Relaxed structures from a DFT study of a free-standing (010) film of 6 cation layers cut from polar orthorhombic (Pca21) Hf0.5Zr0.5O2; polar axis c, Hf and Zr in alternate planes, in-plane lattice relaxed, with areas as cut, bare

They can include metastable forms, forms that only their symmetry keeps from distorting, and reference structures, such as a clean host or a free molecule. Many lattices were held, and may come from another functional. Learned potentials proposed many of the starting structures, and made any amorphous part.

A film (6 Hf, 24 O and 6 Zr atoms), relaxed in r2SCAN+rVV10 with the lattice free:
36
Lattice="5.1182 0.0021 0 -0.0169 5.2113 0 0 0 28.3" pbc="T T F"
O 4.59 0.788 7.033
O 2.021 1.737 7.02
Zr 3.671 2.243 7.979
Hf 1.112 0.321 8.073
O 4.996 3.807 8.848
O 2.416 4.011 8.847
O 2.488 1.291 9.455
O 5.062 1.32 9.454
Hf 1.189 2.831 10.282
Zr 3.734 4.982 10.292
O 3.068 3.257 11.241
O 0.522 4.523 11.263
O 3.114 0.639 12.044
O 0.567 1.93 12.021
Hf 1.228 0.19 12.992
Zr 3.78 2.424 12.984
O 5.06 3.852 13.934
O 2.481 3.971 13.932
O 5.068 1.247 14.366
O 2.49 1.366 14.368
Hf 1.22 2.796 15.308
Zr 3.771 5.03 15.316
O 3.105 3.245 16.256
O 0.558 4.536 16.279
O 0.531 1.918 17.037
O 3.076 0.652 17.059
Hf 1.198 0.225 18.018
Zr 3.744 2.377 18.008
O 2.48 3.897 18.846
O 5.054 3.926 18.846
O 5.006 1.201 19.452
O 2.426 1.406 19.453
Hf 1.104 2.927 20.227
Zr 3.664 4.849 20.322
O 4.582 3.394 21.267
O 2.013 4.343 21.28
